Relaxed structures from a DFT study of one Ga atom on free-standing pristine monolayer 1T-PtSe2

They can include metastable forms and reference structures, such as a clean host or a free molecule. Learned potentials proposed many of the starting structures, and made any amorphous part.

A slab (GaPt16Se32, net moment 1 μB), relaxed in r2SCAN+rVV10:
49
Lattice="14.737 0 0 -7.3685 12.7626 0 0 0 17" pbc="T T F"
Se 0.898 2.652 6.327
Se 4.652 2.69 6.281
Se 8.244 2.688 6.284
Se 11.993 2.653 6.331
Se -0.925 5.84 6.331
Se 6.446 5.839 6.28
Se 2.764 5.861 6.307
Se 10.13 5.86 6.312
Se -2.759 9.042 6.32
Se 0.913 9.042 6.32
Se 4.603 9.051 6.318
Se 8.288 9.055 6.321
Se -4.614 12.231 6.323
Se -0.924 12.234 6.321
Se 2.765 12.232 6.319
Se 6.446 12.247 6.34
Pt 2.776 1.609 7.623
Pt 6.446 1.604 7.64
Pt 10.115 1.608 7.626
Pt 0.937 4.786 7.648
Pt 4.61 4.799 7.629
Pt 8.281 4.8 7.63
Pt -4.608 7.983 7.641
Pt 2.762 7.982 7.64
Pt 6.446 7.972 7.632
Pt -2.763 11.17 7.647
Pt 0.917 11.17 7.646
Pt -0.923 1.604 7.677
Pt 11.953 4.786 7.653
Pt -0.923 7.975 7.651
Pt 4.606 11.161 7.654
Pt 8.283 11.16 7.658
Se 0.928 0.506 9.033
Se 4.608 0.545 8.96
Se 8.282 0.543 8.962
Se 11.959 0.505 9.031
Se 2.787 3.722 8.961
Se 6.446 3.737 8.958
Se 10.104 3.72 8.964
Se -0.922 3.753 9.016
Se -2.776 6.917 8.973
Se 0.929 6.916 8.971
Se 4.608 6.916 8.961
Se 8.282 6.917 8.963
Se -4.603 10.101 8.974
Se -0.924 10.105 8.975
Se 2.759 10.103 8.971
Se 6.444 10.109 8.991
Ga 13.809 1.443 10.72

A slab (GaPt16Se32, net moment 1 μB), relaxed in r2SCAN+rVV10:
49
Lattice="14.737 0 0 -7.3685 12.7626 0 0 0 17" pbc="T T F"
Se 0.909 2.66 6.218
Se 4.652 2.688 6.197
Se 8.238 2.689 6.196
Se 11.982 2.659 6.219
Se 6.445 5.795 6.198
Se -0.923 5.853 6.222
Se 2.762 5.85 6.224
Se 10.13 5.85 6.224
Se -2.763 9.04 6.222
Se 0.917 9.04 6.222
Se 4.599 9.05 6.218
Se 8.291 9.05 6.218
Se -4.613 12.224 6.218
Se -0.923 12.232 6.224
Se 2.767 12.225 6.218
Se 6.447 12.232 6.214
Pt 2.775 1.605 7.528
Pt 6.446 1.599 7.55
Pt 10.114 1.605 7.527
Pt 0.92 4.787 7.548
Pt 8.286 4.786 7.55
Pt 11.971 4.787 7.548
Pt 2.762 7.977 7.547
Pt 6.445 7.961 7.528
Pt 10.129 7.977 7.548
Pt -2.765 11.17 7.548
Pt 0.919 11.169 7.547
Pt 4.601 11.167 7.55
Pt -0.922 1.599 7.55
Pt 4.606 4.786 7.55
Pt -0.923 7.978 7.551
Pt -6.446 11.167 7.55
Se 0.887 0.514 8.902
Se 4.603 0.54 8.866
Se 8.289 0.54 8.866
Se 12.007 0.513 8.901
Se -0.923 3.727 8.877
Se 2.767 3.719 8.866
Se 6.446 3.724 8.882
Se 10.124 3.719 8.866
Se -2.767 6.913 8.876
Se 0.921 6.913 8.876
Se 4.61 6.912 8.866
Se 8.281 6.912 8.866
Se -4.604 10.103 8.877
Se -0.923 10.108 8.876
Se 2.759 10.104 8.876
Se 6.446 10.142 8.901
Ga 6.446 12.231 10.804

A slab (GaPt16Se32, net moment 1 μB), relaxed in r2SCAN+rVV10:
49
Lattice="14.737 0 0 -7.3685 12.7626 0 0 0 17" pbc="T T F"
Se 0.919 2.709 6.315
Se 4.624 2.707 6.306
Se 8.288 2.709 6.283
Se 11.949 2.708 6.305
Se 10.134 5.85 6.29
Se -0.925 5.899 6.322
Se 2.763 5.899 6.323
Se 6.441 5.852 6.291
Se -2.773 9.096 6.335
Se 0.919 9.078 6.326
Se 4.611 9.096 6.335
Se 8.287 9.108 6.326
Se -4.621 12.261 6.341
Se -0.933 12.261 6.329
Se 2.77 12.261 6.328
Se 6.459 12.26 6.34
Pt -0.93 1.648 7.637
Pt 2.768 1.648 7.638
Pt 6.457 1.636 7.637
Pt 10.117 1.636 7.637
Pt -2.767 4.823 7.642
Pt 0.919 4.836 7.647
Pt 4.605 4.824 7.642
Pt 8.287 4.817 7.629
Pt -4.616 7.999 7.634
Pt 6.455 7.999 7.635
Pt 0.919 11.206 7.649
Pt -0.927 8.021 7.654
Pt 2.765 8.021 7.654
Pt -6.45 11.202 7.681
Pt -2.762 11.227 7.671
Pt 4.599 11.227 7.67
Se 0.92 0.606 9.029
Se 4.596 0.595 8.986
Se 8.287 0.575 8.971
Se 11.978 0.596 8.984
Se -0.928 3.771 8.968
Se 2.765 3.771 8.968
Se 6.453 3.759 8.962
Se 10.122 3.759 8.962
Se -2.774 6.944 8.966
Se 4.612 6.944 8.967
Se 8.288 6.927 8.959
Se 0.919 6.958 8.978
Se -4.585 10.14 9.031
Se -0.919 10.149 8.983
Se 2.757 10.15 8.983
Se 6.423 10.139 9.03
Ga -6.443 11.342 10.717

A slab (GaPt16Se32, net moment 1 μB), relaxed in r2SCAN+rVV10:
49
Lattice="14.737 0 0 -7.3685 12.7626 0 0 0 17" pbc="T T F"
Se 0.919 2.717 6.425
Se 4.741 2.732 6.359
Se 8.287 2.669 6.447
Se 11.833 2.732 6.359
Se -0.934 5.91 6.416
Se 2.772 5.91 6.416
Se 6.477 5.862 6.396
Se 10.098 5.863 6.396
Se -2.769 9.107 6.504
Se 0.919 9.089 6.482
Se 4.608 9.106 6.504
Se 8.288 9.16 6.543
Se -0.955 12.242 6.528
Se 2.793 12.242 6.528
Se -4.727 12.212 6.732
Se 6.565 12.212 6.731
Pt -2.783 4.822 7.727
Pt 4.621 4.822 7.727
Pt 0.919 4.851 7.737
Pt 6.442 1.621 7.807
Pt 10.133 1.621 7.807
Pt -0.95 1.698 7.774
Pt 2.788 1.698 7.774
Pt 8.288 4.8 7.76
Pt -4.597 7.977 7.781
Pt -0.925 8.014 7.793
Pt 2.763 8.014 7.793
Pt 6.435 7.977 7.78
Pt 0.919 11.193 7.835
Pt -2.779 11.189 7.909
Pt 4.617 11.189 7.909
Pt 8.287 11.031 8.198
Ga 0.919 0.919 9.089
Se -0.932 3.815 9.069
Se 2.77 3.815 9.069
Se 6.439 3.762 9.093
Se 10.137 3.762 9.093
Se -2.765 6.912 9.087
Se 0.919 6.942 9.102
Se 4.603 6.912 9.087
Se 8.287 6.908 9.091
Se 4.575 0.616 9.162
Se 8.288 0.564 9.158
Se 12.001 0.616 9.162
Se -0.907 10.116 9.166
Se 2.745 10.116 9.166
Se -4.495 9.955 9.283
Se 6.333 9.955 9.283
Se -6.45 12.088 10.641

A slab (GaPt16Se32, net moment 1 μB), relaxed in r2SCAN+rVV10:
49
Lattice="14.737 0 0 -7.3685 12.7626 0 0 0 17" pbc="T T F"
Se 11.886 2.687 6.436
Se 10.082 5.839 6.431
Se 4.56 2.612 6.521
Se 8.295 2.648 6.466
Se -0.89 5.817 6.509
Se 2.72 5.816 6.518
Se 6.466 5.852 6.459
Se -2.76 9.026 6.49
Se 0.923 9.025 6.497
Se 4.598 9.029 6.49
Se 8.278 8.992 6.453
Se -4.59 12.247 6.541
Se -0.919 12.213 6.506
Se 2.768 12.217 6.504
Se 0.929 2.611 6.608
Se 6.462 12.255 6.551
Pt 6.448 1.576 7.822
Pt 10.123 1.585 7.816
Pt 4.618 4.778 7.789
Pt 8.279 4.773 7.797
Pt 11.927 4.795 7.764
Pt -0.919 7.958 7.82
Pt 2.761 7.961 7.825
Pt 6.444 7.96 7.807
Pt 10.128 7.959 7.799
Pt -2.755 11.144 7.836
Pt 0.926 11.15 7.827
Pt 8.301 11.109 7.804
Pt 4.607 11.153 7.832
Pt 2.789 1.564 7.929
Pt 13.802 1.581 7.9
Pt 0.916 4.769 7.896
Se 8.294 0.518 9.15
Se 6.448 3.715 9.123
Se 10.117 3.727 9.112
Se -2.777 6.894 9.125
Se 4.616 6.892 9.13
Se 8.29 6.899 9.131
Se -4.602 10.072 9.149
Se -0.917 10.077 9.15
Se 6.457 10.073 9.134
Se 4.642 0.484 9.207
Se 11.946 0.519 9.164
Se 2.818 3.745 9.232
Se -1.015 3.763 9.201
Se 0.917 6.921 9.176
Se 2.767 10.083 9.152
Se 1.113 0.316 9.363
Ga 0.824 2.522 10.569

A slab (GaPt16Se32, net moment 1 μB), relaxed in r2SCAN+rVV10:
49
Lattice="14.737 0 0 -7.3685 12.7626 0 0 0 17" pbc="T T F"
Se 0.912 2.658 6.221
Se 4.578 2.658 6.22
Se 8.319 2.687 6.2
Se 11.907 2.688 6.2
Se -0.94 5.85 6.226
Se 6.43 5.85 6.226
Se 10.114 5.791 6.198
Se 2.745 5.852 6.223
Se 0.905 9.04 6.223
Se 4.585 9.04 6.224
Se -2.778 9.05 6.22
Se 8.268 9.05 6.221
Se -4.623 12.232 6.217
Se -0.945 12.224 6.219
Se 2.745 12.233 6.226
Se 6.435 12.224 6.22
Pt 6.444 1.605 7.53
Pt 13.782 1.605 7.53
Pt 0.902 4.786 7.549
Pt 4.588 4.786 7.549
Pt -0.94 7.977 7.549
Pt 6.43 7.977 7.55
Pt 10.113 7.961 7.529
Pt 0.903 11.169 7.549
Pt 4.587 11.169 7.549
Pt 2.745 1.599 7.553
Pt 10.114 1.598 7.553
Pt 8.274 4.786 7.553
Pt 11.954 4.786 7.553
Pt 2.745 7.977 7.551
Pt -2.778 11.167 7.552
Pt 8.269 11.167 7.553
Se 0.936 0.514 8.904
Se 4.555 0.514 8.903
Se 8.271 0.539 8.868
Se 11.957 0.539 8.868
Se -0.944 3.719 8.869
Se 2.745 3.727 8.879
Se 6.435 3.719 8.869
Se 10.114 3.723 8.885
Se -2.788 6.911 8.868
Se 0.901 6.912 8.877
Se 4.589 6.912 8.877
Se 8.278 6.911 8.868
Se -4.623 10.145 8.905
Se -0.936 10.103 8.878
Se 2.745 10.106 8.877
Se 6.427 10.103 8.879
Ga -4.623 12.239 10.802

A slab (GaPt16Se32, net moment 1 μB), relaxed in r2SCAN+rVV10:
49
Lattice="14.737 0 0 -7.3685 12.7626 0 0 0 17" pbc="T T F"
Se 5.039 2.965 6.637
Se -4.273 12.406 6.567
Se 8.439 2.726 6.898
Se -0.863 12.25 6.881
Se 0.854 2.619 6.987
Se -0.903 5.835 7.008
Se 2.759 5.863 6.974
Se 10.208 5.875 6.995
Se 6.549 5.957 6.956
Se -2.766 9.04 6.973
Se 0.903 9.032 7.009
Se 2.764 12.204 7.042
Se 12.101 2.604 7.064
Se 4.564 9.039 7.104
Se 8.278 9.106 7.131
Se 6.351 12.088 7.244
Pt 3.098 1.848 7.872
Pt 6.565 1.663 8.152
Pt 4.696 4.866 8.231
Pt -2.751 11.227 8.188
Pt 10.164 1.598 8.32
Pt -2.719 4.771 8.345
Pt 0.932 4.754 8.32
Pt 8.358 4.824 8.281
Pt -4.578 7.987 8.34
Pt -0.937 7.973 8.321
Pt 0.874 11.168 8.318
Pt 2.714 7.948 8.367
Pt 6.424 7.976 8.412
Pt 13.756 1.492 8.545
Pt 4.468 11.101 8.515
Ga 1.589 0.292 8.551
Pt 8.012 10.891 8.744
Se 4.681 0.662 9.4
Se 2.88 3.692 9.48
Se 6.511 3.749 9.539
Se 8.284 0.553 9.604
Se 10.154 3.723 9.641
Se -1.008 10.134 9.615
Se -0.891 3.706 9.712
Se -2.754 6.903 9.654
Se 0.886 6.865 9.656
Se 4.558 6.885 9.702
Se 8.317 6.913 9.678
Se -4.549 10.122 9.679
Se 11.826 0.494 9.808
Se 2.597 10.039 9.752
Se 6.042 9.87 10.016
Se 0.24 0.149 10.433

A slab (GaPt16Se32, net moment 1 μB), relaxed in r2SCAN+rVV10:
49
Lattice="14.737 0 0 -7.3685 12.7626 0 0 0 17" pbc="T T F"
Pt 13.69 1.522 6.977
Se 11.751 2.928 6.986
Se 6.568 11.901 6.984
Se 1.069 2.746 7.054
Se 4.6 2.659 7.201
Se 8.326 2.682 7.199
Se 2.76 5.846 7.201
Se -0.909 5.873 7.23
Se 6.469 5.863 7.198
Se 10.168 5.896 7.245
Se 8.347 9.049 7.245
Se -2.736 9.057 7.249
Se 0.952 9.062 7.208
Se 4.643 9.061 7.199
Se -4.579 12.231 7.23
Se -0.888 12.247 7.208
Se 2.824 12.266 7.196
Pt 2.769 1.606 8.533
Pt 6.471 1.617 8.522
Pt 10.167 1.638 8.52
Pt 0.933 4.787 8.533
Pt 4.619 4.795 8.52
Pt 8.31 4.809 8.535
Pt 2.793 7.987 8.522
Pt 6.477 7.983 8.535
Pt 0.966 11.194 8.529
Pt 4.659 11.177 8.52
Pt -2.756 4.845 8.57
Pt -4.566 8 8.592
Pt -0.881 8.005 8.558
Pt -6.393 11.145 8.57
Pt -2.72 11.189 8.558
Ga -0.906 1.604 9.365
Se 8.327 0.56 9.849
Se 2.777 3.731 9.85
Se 6.463 3.74 9.846
Se 4.628 6.918 9.846
Se 2.806 10.123 9.849
Se 4.642 0.557 9.872
Se 10.145 3.748 9.871
Se 0.96 6.934 9.873
Se 8.306 6.923 9.882
Se -2.705 6.955 9.93
Se -4.541 10.134 9.93
Se -0.867 10.135 9.871
Se 6.475 10.103 9.871
Se 1.103 0.442 10.023
Se 11.824 0.446 10.012
Se -0.908 3.925 10.023

A slab (GaPt16Se32, net moment 1 μB), relaxed in r2SCAN+rVV10:
49
Lattice="14.737 0 0 -7.3685 12.7626 0 0 0 17" pbc="T T F"
Se 0.702 2.771 6.977
Se 4.718 2.767 6.989
Se -4.655 12.05 6.977
Se 11.9 2.657 7.128
Se -1.021 5.842 7.072
Se 10.042 5.841 7.129
Se 2.699 5.873 7.129
Se -2.857 9.021 7.071
Se 8.214 9.041 7.127
Se 0.867 9.053 7.119
Se -0.971 12.228 7.13
Se 8.216 2.653 7.152
Se 6.369 5.853 7.151
Se 4.546 9.057 7.155
Se 2.711 12.236 7.155
Se 6.396 12.244 7.151
Ga 2.711 1.609 7.635
Pt 0.831 4.83 8.43
Pt 11.894 4.787 8.443
Pt -0.996 7.976 8.409
Pt 10.056 7.971 8.443
Pt -2.808 11.132 8.43
Pt 6.376 1.576 8.481
Pt 10.072 1.596 8.479
Pt 13.773 1.607 8.468
Pt 4.516 4.799 8.48
Pt 8.209 4.782 8.471
Pt 2.697 7.992 8.466
Pt 6.381 7.989 8.478
Pt 0.864 11.167 8.466
Pt 4.554 11.181 8.481
Pt 8.241 11.188 8.467
Se 8.216 0.532 9.802
Se 11.942 0.554 9.8
Se -0.983 3.744 9.77
Se 6.351 3.71 9.805
Se 10.062 3.729 9.793
Se -2.827 6.919 9.752
Se 0.828 6.927 9.756
Se 4.531 6.915 9.802
Se 8.223 6.914 9.793
Se -4.655 10.103 9.77
Se -0.994 10.081 9.756
Se 2.704 10.113 9.803
Se 6.414 10.129 9.8
Se 0.735 0.466 9.947
Se 4.789 0.288 10.013
Pt 2.85 1.692 10.023
Se 2.608 4.073 10.017

A slab (GaPt16Se32, net moment 1 μB), relaxed in r2SCAN+rVV10:
49
Lattice="14.737 0 0 -7.3685 12.7626 0 0 0 17" pbc="T T F"
Se 4.685 2.697 6.345
Se 0.893 2.605 6.45
Se 8.253 2.643 6.378
Se 11.965 2.63 6.398
Se -0.941 5.824 6.392
Se 2.739 5.819 6.408
Se 6.422 5.815 6.378
Se 10.111 5.83 6.381
Se -2.789 9.025 6.392
Se 0.897 9.019 6.399
Se 4.576 9.02 6.408
Se 8.267 9.036 6.397
Se -0.953 12.214 6.408
Se 2.737 12.205 6.408
Se 6.419 12.207 6.439
Se -4.66 12.223 6.45
Pt 2.747 1.579 7.75
Pt 6.445 1.592 7.727
Pt 10.106 1.574 7.718
Pt 0.879 4.762 7.732
Pt 4.607 4.774 7.726
Pt 8.271 4.768 7.706
Pt 11.948 4.764 7.714
Pt -0.948 7.954 7.718
Pt 2.734 7.951 7.731
Pt 6.422 7.954 7.717
Pt 10.107 7.954 7.714
Pt -2.798 11.132 7.732
Pt 0.891 11.144 7.731
Pt 4.572 11.141 7.745
Pt 13.768 1.575 7.765
Pt 8.254 11.124 7.765
Se 6.446 3.715 9.048
Se 10.107 3.703 9.036
Se -2.793 6.888 9.041
Se 8.267 6.89 9.036
Se 4.624 0.497 9.073
Se 8.271 0.51 9.059
Se 11.929 0.501 9.082
Se -0.962 3.713 9.064
Se 2.749 3.745 9.073
Se 0.885 6.895 9.053
Se 4.584 6.896 9.058
Se -4.627 10.061 9.064
Se -0.949 10.071 9.053
Se 2.727 10.076 9.059
Se 6.404 10.069 9.082
Se 0.669 0.379 9.245
Ga 2.642 1.518 10.655

A slab (GaPt16Se32, net moment 1 μB), relaxed in r2SCAN+rVV10:
49
Lattice="14.737 0 0 -7.3685 12.7626 0 0 0 17" pbc="T T F"
Pt 2.733 1.746 6.977
Se 0.547 2.725 6.984
Se 4.92 2.721 6.988
Se -4.632 12.063 7.054
Se 8.282 2.609 7.245
Se 11.923 2.609 7.244
Se -0.95 5.811 7.199
Se 2.734 5.784 7.196
Se 6.42 5.81 7.199
Se 10.103 5.828 7.198
Se -2.793 9.049 7.201
Se 0.896 9.007 7.208
Se 4.574 9.008 7.208
Se 8.263 9.049 7.2
Se -0.935 12.213 7.23
Se 2.735 12.203 7.249
Se 6.405 12.213 7.229
Pt 0.874 4.74 8.52
Pt 4.595 4.739 8.52
Pt 8.27 4.761 8.535
Pt 11.936 4.762 8.535
Pt 2.735 7.929 8.529
Pt -0.956 7.95 8.523
Pt 6.426 7.95 8.521
Pt 10.103 7.964 8.519
Pt -2.797 11.161 8.533
Pt 8.267 11.161 8.532
Pt 6.465 1.564 8.571
Pt 10.103 1.555 8.592
Pt 13.741 1.564 8.57
Pt 0.897 11.123 8.558
Pt 4.573 11.124 8.558
Ga 2.735 1.583 9.365
Se -2.799 6.895 9.846
Se 0.887 6.872 9.85
Se 4.583 6.871 9.849
Se 8.268 6.895 9.845
Se -4.634 10.092 9.849
Se 8.269 0.465 9.93
Se 11.939 0.465 9.929
Se -0.965 3.703 9.871
Se 6.434 3.703 9.871
Se 10.103 3.707 9.882
Se 2.735 10.046 9.871
Se -0.951 10.064 9.873
Se 6.422 10.064 9.872
Se 0.724 0.424 10.022
Se 4.745 0.423 10.023
Se 2.735 3.9 10.012

A slab (GaPt16Se32, net moment 1 μB), relaxed in r2SCAN+rVV10:
49
Lattice="14.737 0 0 -7.3685 12.7626 0 0 0 17" pbc="T T F"
Se 8.295 8.863 6.989
Se -4.43 12.337 6.976
Se 6.284 12.338 6.977
Se 4.609 2.699 7.127
Se 8.295 2.716 7.129
Se 11.981 2.699 7.127
Se -2.741 9.059 7.129
Se 0.927 9.055 7.118
Se 4.595 9.059 7.13
Se -0.908 12.297 7.07
Se 2.762 12.297 7.071
Se 0.927 2.669 7.151
Se -0.908 5.866 7.155
Se 2.762 5.867 7.155
Se 6.447 5.891 7.152
Se 10.143 5.891 7.152
Ga -6.442 11.18 7.635
Pt 6.457 1.639 8.442
Pt 10.133 1.639 8.443
Pt -2.71 11.198 8.429
Pt 0.927 11.207 8.408
Pt 4.564 11.199 8.43
Pt -0.91 1.6 8.467
Pt 2.763 1.6 8.467
Pt -2.751 4.812 8.478
Pt 0.927 4.797 8.481
Pt 4.604 4.812 8.479
Pt 8.295 4.833 8.472
Pt -4.58 8.023 8.481
Pt -0.906 8 8.465
Pt 2.759 8 8.466
Pt 6.434 8.024 8.481
Se 4.624 0.549 9.769
Se 8.295 0.559 9.752
Se 11.966 0.55 9.77
Se -0.914 3.712 9.799
Se 2.767 3.712 9.8
Se 6.456 3.754 9.792
Se 10.135 3.755 9.792
Se 0.927 6.933 9.802
Se -2.756 6.951 9.801
Se 4.61 6.951 9.802
Se 8.295 6.979 9.805
Se -0.894 10.152 9.756
Se 2.747 10.152 9.756
Se 0.926 0.697 9.946
Se -4.252 10.039 10.017
Se 6.109 10.042 10.015
Pt 8.298 11.016 10.024
